Relaxed structures: Cd(0001) on LaScO3(100) (orthorhombic perovskite structure)

The metal film is strained to fit the substrate, and the learned potential PET-MAD placed it. DFT then relaxed the substrate's upper half and the film's two nearest planes, with the rest of the film rigid.

The interface (48 Cd, 16 La, 48 O and 16 Sc atoms), relaxed in r2SCAN+rVV10:
128
Lattice="0 5.6646 0 -16.1427 0 0 0 0 32.712" pbc="T T F"
O -16.024 0.891 5.5
O -12.227 0.891 5.501
O -7.952 0.891 5.5
O -4.155 0.891 5.501
O -14.126 3.338 6.114
O -6.054 3.338 6.114
La -10.09 0.109 6.211
La -2.018 0.109 6.211
Sc -16.042 2.668 6.434
Sc -12.209 2.668 6.433
Sc -7.97 2.668 6.434
Sc -4.138 2.668 6.433
O -10.089 2.457 6.499
O -2.018 2.457 6.499
La -14.126 5.635 6.536
La -6.055 5.635 6.536
O -11.725 4.466 7.526
O -8.454 4.466 7.526
O -3.653 4.466 7.526
O -0.382 4.466 7.526
O -15.73 1.718 8.153
O -12.518 1.719 8.154
O -7.659 1.718 8.153
O -4.447 1.719 8.154
La -10.09 2.933 8.971
La -2.019 2.933 8.971
O -14.125 5.099 9.076
O -6.054 5.099 9.076
Sc -16.12 5.636 9.234
Sc -12.13 5.636 9.233
Sc -8.049 5.636 9.234
Sc -4.059 5.636 9.233
O -10.089 0.529 9.326
O -2.018 0.529 9.326
La -14.125 2.774 9.602
La -6.054 2.774 9.602
O -11.69 3.99 10.446
O -8.489 3.99 10.446
O -3.618 3.99 10.446
O -0.418 3.99 10.446
O -15.747 1.147 10.987
O -12.5 1.147 10.988
O -7.673 1.153 10.99
O -4.43 1.153 10.991
La -10.093 5.614 11.823
La -2.01 5.614 11.823
O -14.123 3.358 12.033
O -6.051 3.371 12.019
Sc -12.096 2.809 12.185
Sc -8.074 2.823 12.184
Sc -4.028 2.823 12.185
Sc -0.006 2.809 12.186
O -10.083 2.287 12.346
O -2.019 2.288 12.348
La -14.122 0.081 12.446
La -6.05 0.086 12.436
O -11.707 4.549 13.271
O -8.453 4.583 13.25
O -3.648 4.584 13.251
O -0.394 4.551 13.271
O -15.728 1.651 13.918
O -12.511 1.651 13.918
O -7.661 1.709 13.945
O -4.436 1.712 13.947
La -10.074 2.808 14.814
La -2.022 2.809 14.816
O -14.118 5.203 14.878
O -6.048 5.237 14.862
Sc -12.019 5.525 14.989
Sc -0.076 5.527 14.986
Sc -8.151 5.571 14.964
Sc -3.946 5.572 14.966
O -10.091 0.507 15.167
O -2.005 0.507 15.17
La -14.115 2.888 15.323
La -6.046 2.944 15.364
O -11.909 3.736 15.947
O -0.176 3.736 15.942
O -8.255 3.816 15.949
O -3.831 3.82 15.954
Cd -11.405 3.168 18.217
Cd -0.566 3.15 18.208
Cd -8.651 4.448 18.186
Cd -3.305 4.441 18.178
Cd -5.973 0.249 18.468
Cd -11.361 0.326 18.625
Cd -0.654 0.313 18.645
Cd -8.702 1.615 18.587
Cd -3.303 1.624 18.604
Cd -14.072 1.664 18.638
Cd -14.067 4.509 18.743
Cd -6.005 3.09 18.857
Cd -8.06 3.108 21.207
Cd -16.117 4.495 21.237
Cd -10.709 4.509 21.239
Cd -13.399 0.285 21.338
Cd -8.013 0.259 21.343
Cd -2.631 0.25 21.292
Cd -16.089 1.686 21.343
Cd -10.703 1.687 21.325
Cd -2.645 3.092 21.288
Cd -5.32 1.655 21.367
Cd -13.37 3.109 21.409
Cd -5.306 4.515 21.372
Cd -11.501 0.258 24.007
Cd -6.12 0.258 24.007
Cd -0.739 0.258 24.007
Cd -14.191 1.674 24.007
Cd -8.81 1.674 24.007
Cd -3.43 1.674 24.007
Cd -11.501 3.09 24.007
Cd -6.12 3.09 24.007
Cd -0.739 3.09 24.007
Cd -14.191 4.506 24.007
Cd -8.81 4.506 24.007
Cd -3.43 4.506 24.007
Cd -13.295 0.258 26.792
Cd -7.914 0.258 26.792
Cd -2.533 0.258 26.792
Cd -15.985 1.674 26.792
Cd -10.604 1.674 26.792
Cd -5.223 1.674 26.792
Cd -13.295 3.09 26.792
Cd -7.914 3.09 26.792
Cd -2.533 3.09 26.792
Cd -15.985 4.506 26.792
Cd -10.604 4.506 26.792
Cd -5.223 4.506 26.792

The strained film alone (48 Cd atoms), relaxed in r2SCAN+rVV10:
48
Lattice="0 5.6646 0 -16.1427 0 0 0 0 32.712" pbc="T T F"
Cd -11.301 0.248 18.564
Cd -5.92 0.261 18.551
Cd -0.539 0.262 18.558
Cd -13.988 1.665 18.552
Cd -8.609 1.67 18.555
Cd -3.235 1.68 18.565
Cd -11.295 3.08 18.566
Cd -5.925 3.093 18.593
Cd -0.542 3.093 18.575
Cd -13.988 4.498 18.56
Cd -8.614 4.504 18.567
Cd -3.228 4.511 18.57
Cd -13.415 0.242 21.332
Cd -8.031 0.246 21.328
Cd -2.646 0.27 21.332
Cd -16.099 1.685 21.325
Cd -10.718 1.663 21.329
Cd -5.344 1.689 21.338
Cd -13.409 3.074 21.337
Cd -8.022 3.079 21.33
Cd -2.646 3.103 21.337
Cd -16.096 4.516 21.331
Cd -10.721 4.494 21.338
Cd -5.336 4.523 21.33
Cd -11.501 0.258 24.007
Cd -6.12 0.258 24.007
Cd -0.739 0.258 24.007
Cd -14.191 1.674 24.007
Cd -8.81 1.674 24.007
Cd -3.43 1.674 24.007
Cd -11.501 3.09 24.007
Cd -6.12 3.09 24.007
Cd -0.739 3.09 24.007
Cd -14.191 4.506 24.007
Cd -8.81 4.506 24.007
Cd -3.43 4.506 24.007
Cd -13.295 0.258 26.792
Cd -7.914 0.258 26.792
Cd -2.533 0.258 26.792
Cd -15.985 1.674 26.792
Cd -10.604 1.674 26.792
Cd -5.223 1.674 26.792
Cd -13.295 3.09 26.792
Cd -7.914 3.09 26.792
Cd -2.533 3.09 26.792
Cd -15.985 4.506 26.792
Cd -10.604 4.506 26.792
Cd -5.223 4.506 26.792

The substrate's slab alone (16 La, 48 O and 16 Sc atoms), relaxed in r2SCAN+rVV10:
80
Lattice="0 5.6646 0 -16.1427 0 0 0 0 32.712" pbc="T T F"
O -16.024 0.891 5.5
O -12.227 0.891 5.501
O -7.952 0.891 5.5
O -4.155 0.891 5.501
O -14.126 3.338 6.114
O -6.054 3.338 6.114
La -10.09 0.109 6.211
La -2.018 0.109 6.211
Sc -16.042 2.668 6.434
Sc -12.209 2.668 6.433
Sc -7.97 2.668 6.434
Sc -4.138 2.668 6.433
O -10.089 2.457 6.499
O -2.018 2.457 6.499
La -14.126 5.635 6.536
La -6.055 5.635 6.536
O -11.725 4.466 7.526
O -8.454 4.466 7.526
O -3.653 4.466 7.526
O -0.382 4.466 7.526
O -15.73 1.718 8.153
O -12.518 1.719 8.154
O -7.659 1.718 8.153
O -4.447 1.719 8.154
La -10.09 2.933 8.971
La -2.019 2.933 8.971
O -14.125 5.099 9.076
O -6.054 5.099 9.076
Sc -16.12 5.636 9.234
Sc -12.13 5.636 9.233
Sc -8.049 5.636 9.234
Sc -4.059 5.636 9.233
O -10.089 0.529 9.326
O -2.018 0.529 9.326
La -14.125 2.774 9.602
La -6.054 2.774 9.602
O -11.69 3.99 10.446
O -8.489 3.99 10.446
O -3.618 3.99 10.446
O -0.418 3.99 10.446
O -15.725 1.158 10.974
O -12.525 1.158 10.974
O -7.654 1.158 10.974
O -4.453 1.158 10.974
La -10.09 5.606 11.819
La -2.019 5.606 11.819
O -14.126 3.361 12.096
O -6.054 3.361 12.096
Sc -12.085 2.803 12.186
Sc -8.095 2.803 12.186
Sc -4.013 2.803 12.186
Sc -0.024 2.803 12.186
O -10.09 2.267 12.344
O -2.019 2.267 12.344
La -14.125 0.102 12.449
La -6.053 0.102 12.449
O -8.485 4.549 13.267
O -0.414 4.549 13.267
O -11.697 4.551 13.266
O -3.626 4.551 13.266
O -15.762 1.632 13.892
O -12.49 1.633 13.892
O -7.69 1.632 13.892
O -4.419 1.633 13.892
La -10.089 2.802 14.883
La -2.017 2.802 14.883
O -14.126 5.29 14.921
O -6.054 5.29 14.921
Sc -12.006 5.5 14.986
Sc -8.174 5.5 14.986
Sc -3.935 5.5 14.986
Sc -0.102 5.5 14.986
La -14.125 2.941 15.206
La -6.054 2.941 15.206
O -10.09 0.505 15.306
O -2.018 0.505 15.306
O -11.988 3.723 15.918
O -8.191 3.723 15.918
O -3.917 3.723 15.918
O -0.119 3.723 15.918

The strained film alone (48 Cd atoms), relaxed in r2SCAN+rVV10:
48
Lattice="0 5.6646 0 -16.1427 0 0 0 0 32.712" pbc="T T F"
Cd -11.401 0.249 18.225
Cd -6.02 0.249 18.225
Cd -0.639 0.249 18.225
Cd -14.091 1.665 18.225
Cd -8.71 1.665 18.225
Cd -3.329 1.665 18.225
Cd -11.401 3.081 18.225
Cd -6.02 3.081 18.225
Cd -0.639 3.081 18.225
Cd -14.091 4.497 18.225
Cd -8.71 4.497 18.225
Cd -3.329 4.497 18.225
Cd -13.443 0.247 20.983
Cd -8.062 0.247 20.983
Cd -2.681 0.247 20.983
Cd -16.133 1.663 20.983
Cd -10.752 1.663 20.983
Cd -5.372 1.663 20.982
Cd -13.443 3.079 20.983
Cd -8.062 3.079 20.983
Cd -2.681 3.079 20.983
Cd -16.133 4.495 20.983
Cd -10.752 4.495 20.983
Cd -5.372 4.495 20.983
Cd -11.507 0.247 23.644
Cd -6.126 0.247 23.644
Cd -0.746 0.247 23.644
Cd -14.198 1.663 23.644
Cd -8.817 1.663 23.644
Cd -3.436 1.663 23.644
Cd -11.507 3.079 23.644
Cd -6.126 3.079 23.644
Cd -0.746 3.079 23.644
Cd -14.198 4.495 23.644
Cd -8.817 4.495 23.644
Cd -3.436 4.495 23.644
Cd -13.301 0.247 26.43
Cd -7.92 0.247 26.43
Cd -2.539 0.247 26.43
Cd -15.992 1.663 26.43
Cd -10.611 1.663 26.43
Cd -5.23 1.663 26.43
Cd -13.301 3.079 26.43
Cd -7.92 3.079 26.43
Cd -2.539 3.079 26.43
Cd -15.992 4.495 26.43
Cd -10.611 4.495 26.43
Cd -5.23 4.495 26.43
